Relaxed surfaces of Ba2MgAsP (Cmc21)

Miller indices refer to the conventional cell with roughly a = 4.6 Å, b = 17.4 Å, c = 8.1 Å. A slab's termination, or an adsorbate's site, needn't be the most stable one. Unless it was free, the lattice is the bulk crystal's, which may come from another functional.

A (021) slab (6 As, 12 Ba, 6 Mg and 6 P atoms), relaxed in r2SCAN+rVV10 with the first 10 atoms held:
30
Lattice="4.5386 0 0 -2.2693 11.7335 0 0 0 31.436" pbc="T T F"
Ba 0 5.945 13.751
As 0 9.111 13.954
Mg 2.269 3.519 14.499
As 0 2.146 14.974
Mg 2.269 8.537 15.288
Ba 0 11.651 15.874
P 2.269 5.812 16.009
Ba 0 3.877 17.647
Ba 0 7.615 17.653
P 2.269 9.876 17.685
Ba 0 0.342 7.946
As 0 3.383 8.214
As 2.269 8.477 9.148
Mg 2.269 3.022 9.326
Mg 0 9.63 9.264
Ba 0 6.063 9.792
P 2.269 0.294 10.143
Ba 0 2.231 11.738
P 2.269 4.439 11.866
Ba 2.269 10.218 11.926
Ba 0 11.398 19.583
As 2.269 2.775 19.761
Mg 2.269 8.941 20.287
As 0 7.643 20.857
Mg 0 2.3 21.119
Ba 2.269 5.286 21.823
P 2.269 11.233 21.98
Ba 0 9.521 23.235
P 0 3.606 23.303
Ba 2.269 1.662 23.746

A (130) slab (6 As, 12 Ba, 6 Mg and 6 P atoms), relaxed in r2SCAN+rVV10:
30
Lattice="7.9896 0 0 0 10.963 0 0 0 25.5817" pbc="T T F"
Ba 4.145 8.846 7.806
Mg 2.879 5.738 8.637
P 5.405 6.266 8.729
Ba 5.358 2.908 8.989
As 2.205 3.294 9.227
As 6.123 10.731 9.287
P 1.63 7.823 9.635
Ba 1.315 0.2 9.766
Mg 6.924 8.284 9.898
Ba 7.942 5.154 10.551
Ba 3.999 6.267 11.607
Mg 2.878 3.015 11.806
P 5.53 3.511 12.209
Ba 5.417 0.045 12.435
As 2.363 0.565 12.832
As 6.358 7.89 12.75
Ba 1.422 8.411 13.147
P 1.535 4.944 13.372
Mg 6.873 5.44 13.775
Ba 0.004 2.188 13.974
Ba 3.947 3.301 15.031
Mg 2.929 0.172 15.684
Ba 5.31 8.255 15.816
P 5.624 0.632 15.947
As 2.128 8.687 16.294
As 6.199 5.162 16.355
Ba 1.363 5.547 16.593
P 1.41 2.189 16.852
Mg 6.873 2.717 16.944
Ba 0.15 10.573 17.775

A (021) slab (12 As, 24 Ba, 12 Mg and 12 P atoms), relaxed in r2SCAN+rVV10 with the first 28 atoms held:
60
Lattice="4.5386 0 0 0 23.4669 0 0 0 33.391" pbc="T T F"
P 0 1.224 12.113
P 2.269 12.958 12.113
Ba 2.269 3.027 13.757
P 0 5.289 13.789
Ba 0 11.023 13.751
Ba 0 14.761 13.757
P 2.269 17.022 13.789
Ba 2.269 22.756 13.751
Ba 2.269 6.798 15.706
Ba 0 18.531 15.706
As 2.269 9.964 15.909
As 0 21.697 15.909
Mg 0 4.372 16.454
Mg 2.269 16.105 16.454
As 2.269 2.999 16.929
As 0 14.733 16.929
Mg 0 9.389 17.243
Mg 2.269 21.123 17.243
Ba 0 0.77 17.829
Ba 2.269 12.504 17.829
P 0 6.665 17.964
P 2.269 18.398 17.964
Ba 2.269 4.73 19.602
Ba 2.269 8.468 19.608
P 0 10.729 19.64
Ba 0 16.463 19.602
Ba 0 20.201 19.608
P 2.269 22.462 19.64
Ba 2.269 21.015 8.011
P 0 23.009 8.199
Ba 0 6.553 8.765
Ba 2.269 1.337 9.516
Ba 0 13.25 9.877
As 2.269 4.754 10.018
As 0 16.234 10.136
Mg 0 22.386 10.663
As 0 9.236 10.86
Mg 2.269 10.576 10.989
As 2.269 21.007 11.174
Mg 2.269 15.922 11.328
Mg 0 3.842 11.379
Ba 0 18.834 11.969
Ba 2.269 7.043 12.245
Ba 0 0.562 21.503
Ba 2.269 12.19 21.474
As 0 3.724 21.609
As 2.269 15.437 21.978
Mg 0 9.731 22.296
Mg 2.269 21.694 22.512
As 0 20.172 22.825
As 2.269 8.535 22.866
Mg 2.269 3.083 22.98
Mg 0 14.481 22.999
Ba 2.269 18.249 23.59
P 2.269 0.526 23.659
P 0 12.046 23.739
Ba 0 5.981 23.935
Ba 2.269 10.629 25.167
P 2.269 4.24 25.251
Ba 0 1.979 25.456

A (011) slab (6 As, 12 Ba, 6 Mg and 6 P atoms), relaxed in r2SCAN+rVV10 with the first 10 atoms held:
30
Lattice="4.5386 0 0 0 18.9524 0 0 0 26.1505" pbc="T T F"
Mg 2.269 17.052 11.522
Ba 0 0.638 11.561
As 0 15.599 11.551
Ba 2.269 13.202 11.719
Ba 2.269 8.813 12.165
As 0 3.586 12.731
P 0 10.954 12.893
P 2.269 18.766 13.667
Mg 2.269 2.628 13.822
Ba 0 16.42 14.628
As 2.269 4.272 7.988
Ba 2.269 8.462 8.021
Ba 0 1.903 8.066
Mg 0 5.5 8.437
Ba 0 16.487 8.607
As 2.269 11.312 9.16
P 2.269 18.561 9.18
P 0 7.556 9.946
Mg 0 10.614 10.169
Ba 2.269 5.207 11.215
Mg 0 9.263 15.107
Ba 2.269 11.863 15.084
As 2.269 7.87 15.279
Ba 0 5.243 15.586
Ba 0 1.088 16.068
P 2.269 3.139 16.292
As 2.269 14.793 16.38
P 0 11.019 17.171
Mg 0 13.652 17.165
Ba 2.269 9.268 18.112

A (001) slab (4 As, 8 Ba, 4 Mg and 4 P atoms), relaxed in r2SCAN+rVV10 with the first 8 atoms held:
20
Lattice="4.5386 0 0 -2.2693 8.593 0 0 0 30.6747" pbc="T T F"
Ba 0 3.45 13.34
P 2.269 0.918 13.458
As 2.269 5.695 14.199
Mg 0 7.024 14.785
Ba 0 0.717 15.89
Ba 2.269 5.143 17.335
P 0 7.675 17.453
As 0 2.898 18.194
Ba 0 0.545 7.953
Ba 2.269 5.096 9.368
P 0 7.671 9.472
As 0 2.851 10.103
Mg 2.269 1.523 10.831
Ba 2.269 7.868 11.968
Mg 2.269 1.62 18.805
Ba 2.269 7.9 19.852
P 2.269 0.911 21.314
Ba 0 3.294 21.619
As 2.269 5.712 22.165
Mg 0 7.117 22.403

A (023) slab (10 As, 20 Ba, 10 Mg and 10 P atoms), relaxed in r2SCAN+rVV10 with the first 20 atoms held:
50
Lattice="4.5386 0 0 -2.2693 26.9888 0 0 0 29.437" pbc="T T F"
As 0 19.857 12.846
Ba 2.269 25.112 12.988
Ba 0 2.532 13.135
As 2.269 4.931 13.29
P 2.269 15.993 13.268
Mg 0 6.374 13.457
Ba 2.269 8.884 13.835
Mg 2.269 18.761 13.8
Ba 0 13.539 13.906
P 2.269 0.148 13.997
As 2.269 11.649 15.39
Ba 0 16.904 15.531
Ba 0 21.313 15.678
P 0 7.785 15.812
As 2.269 23.711 15.834
Mg 0 25.154 16
Mg 0 10.553 16.344
Ba 0 0.676 16.379
Ba 2.269 5.331 16.449
P 2.269 18.929 16.54
Ba 0 14.582 7.921
Ba 0 18.849 7.959
As 2.269 21.141 8.192
Mg 0 22.346 8.757
Ba 2.269 25.365 8.826
P 2.269 16.452 8.883
As 0 1.014 10.322
Ba 2.269 6.249 10.498
Ba 2.269 10.65 10.634
P 0 24.1 10.569
As 0 13.084 10.652
Mg 2.269 14.559 10.933
Mg 2.269 0.246 11.305
P 0 8.251 11.344
Ba 0 17.101 11.334
Ba 2.269 21.718 11.49
As 0 3.471 17.923
P 0 26.567 18.215
Ba 2.269 8.729 18.351
Ba 2.269 12.948 18.403
As 0 15.567 18.484
Mg 2.269 16.976 18.515
Mg 2.269 2.173 18.56
Ba 0 19.593 18.845
P 0 10.745 18.857
Ba 2.269 24.423 19.204
As 0 22.304 20.496
P 2.269 18.457 20.762
Mg 2.269 21.109 21.119
Ba 0 16.603 21.483

A (010) slab (4 As, 8 Ba, 4 Mg and 4 P atoms), relaxed in r2SCAN+rVV10:
20
Lattice="4.5386 0 0 0 7.9896 0 0 0 31.2938" pbc="T T F"
Ba 0 5.337 8.147
As 0 2.332 8.481
Mg 2.269 2.794 9.649
P 2.269 5.572 10.346
Ba 0 0.056 10.638
Ba 0 3.92 12.015
P 2.269 1.544 12.321
Mg 2.269 6.888 12.917
As 0 6.241 14.205
Ba 0 1.394 14.837
Ba 2.269 5.389 16.457
As 2.269 2.246 17.089
Mg 0 2.893 18.377
P 0 5.539 18.972
Ba 2.269 7.914 19.279
Ba 2.269 4.051 20.656
P 0 1.578 20.947
Mg 0 6.788 21.644
As 2.269 6.327 22.812
Ba 2.269 1.342 23.147

A (150) slab (8 As, 16 Ba, 8 Mg and 8 P atoms), relaxed in r2SCAN+rVV10:
40
Lattice="7.9896 0 0 0 14.2331 0 0 0 26.7814" pbc="T T F"
Ba 5.294 12.47 7.992
As 2.249 12.568 8.317
Mg 2.84 0.833 8.377
Ba 4.143 4.016 8.385
P 5.405 1.286 8.59
P 1.638 2.548 9.899
Ba 7.977 13.901 10.08
Mg 6.934 2.872 10.245
As 6.142 5.389 10.289
Mg 2.805 11.405 10.629
Ba 5.385 8.45 10.797
Ba 1.319 5.716 10.86
As 2.273 8.818 11.142
P 5.553 11.828 11.155
Ba 3.978 0.411 11.354
P 1.541 12.986 12.749
As 6.346 1.744 12.857
Ba 7.981 10.194 12.875
Mg 6.916 13.395 13.256
Ba 1.416 2.183 13.388
Ba 5.411 4.814 13.393
Mg 2.921 7.836 13.525
As 2.351 5.253 13.924
Ba 3.987 11.036 13.907
P 5.535 8.244 14.033
Ba 7.973 6.586 15.428
P 1.558 9.402 15.626
As 6.268 12.412 15.64
Ba 5.313 1.281 15.921
Ba 1.391 12.78 15.985
Mg 6.799 9.825 16.153
As 2.147 1.608 16.492
Mg 2.939 4.125 16.536
Ba 3.982 7.329 16.701
P 5.633 4.449 16.882
P 1.41 5.711 18.192
Ba 0.148 2.981 18.396
Mg 6.835 6.164 18.405
As 6.244 8.662 18.465
Ba 1.3 8.76 18.79
